Relaxed structures: P4/nmm LiOH(001) on Fm-3m NaH(100)

1 cell of LiOH(001) on 1 of NaH(100), with [010] along [011]; the film is strained by −4.0% and −4.0% in the plane and +3.5% along its normal. The learned potential PET-MAD placed the film on the substrate, for up to three pairs of terminations. DFT then relaxed up to 6 Å on each side of the interface, with the rest of the substrate held and the rest of the film rigid, and the same atoms of each slab alone.

The interface (18 H, 10 Li, 8 Na and 10 O atoms), relaxed in r2SCAN+rVV10:
46
Lattice="3.3651 0 0 0 3.3651 0 0 0 51.84" pbc="T T F"
H 3.363 0.004 6.685
Na 1.685 1.683 6.707
Na 0.01 0.007 9.075
H 1.685 1.69 9.081
H 0 0 11.449
Na 1.683 1.683 11.449
Na 0 0 13.829
H 1.683 1.683 13.829
H 0 0 16.208
Na 1.683 1.683 16.208
Na 0 0 18.588
H 1.683 1.683 18.588
Na 1.675 1.696 20.945
H 3.361 0.011 20.971
H 1.694 1.683 23.265
Na 3.322 0.055 23.37
H 1.26 2.126 24.692
O 0.92 2.469 25.555
Li 0.948 0.762 26.482
Li 2.627 2.442 26.483
O 2.636 0.753 27.373
H 2.629 0.761 28.332
H 0.934 2.464 28.877
O 0.937 2.461 29.837
Li 0.937 0.779 30.735
Li 2.62 2.46 30.734
O 2.619 0.777 31.633
H 2.621 0.778 32.597
H 0.938 2.462 33.102
O 0.937 2.461 34.066
Li 0.937 0.779 34.964
Li 2.62 2.46 34.963
O 2.619 0.777 35.862
H 2.621 0.778 36.826
H 0.938 2.462 37.331
O 0.937 2.461 38.295
Li 0.937 0.779 39.193
Li 2.62 2.46 39.192
O 2.619 0.777 40.091
H 2.617 0.774 41.05
H 0.917 2.469 41.553
O 0.926 2.477 42.512
Li 0.926 0.795 43.412
Li 2.606 2.475 43.41
O 2.608 0.792 44.304
H 2.607 0.787 45.259

The slab of Fm-3m NaH(100) alone (8 H and 8 Na atoms), relaxed in r2SCAN+rVV10:
16
Lattice="3.3651 0 0 0 3.3651 0 0 0 30.24" pbc="T T F"
H 3.363 0.004 6.791
Na 1.685 1.683 6.812
Na 0.01 0.007 9.181
H 1.685 1.69 9.187
H 0 0 11.555
Na 1.683 1.683 11.555
Na 0 0 13.934
H 1.683 1.683 13.934
H 0 0 16.314
Na 1.683 1.683 16.314
Na 0 0 18.693
H 1.683 1.683 18.693
H 3.359 0.006 21.054
Na 1.682 1.68 21.054
Na 3.353 0.007 23.429
H 1.669 1.691 23.449

The strained slab of P4/nmm LiOH(001) alone (10 H, 10 Li and 10 O atoms), relaxed in r2SCAN+rVV10:
30
Lattice="3.3651 0 0 0 3.3651 0 0 0 33.6" pbc="T T F"
H 0.928 2.459 6.504
O 0.929 2.462 7.459
Li 0.929 0.781 8.352
Li 2.612 2.464 8.352
O 2.613 0.781 9.25
H 2.597 0.775 10.21
H 0.925 2.461 10.715
O 0.934 2.464 11.674
Li 0.934 0.782 12.572
Li 2.617 2.462 12.571
O 2.616 0.78 13.47
H 2.618 0.781 14.434
H 0.935 2.464 14.939
O 0.934 2.464 15.903
Li 0.934 0.782 16.801
Li 2.617 2.462 16.8
O 2.616 0.78 17.699
H 2.618 0.781 18.663
H 0.935 2.464 19.168
O 0.934 2.464 20.132
Li 0.934 0.782 21.03
Li 2.617 2.462 21.029
O 2.616 0.78 21.928
H 2.614 0.777 22.887
H 0.914 2.472 23.39
O 0.923 2.479 24.349
Li 0.923 0.797 25.249
Li 2.603 2.477 25.247
O 2.605 0.795 26.141
H 2.604 0.79 27.096
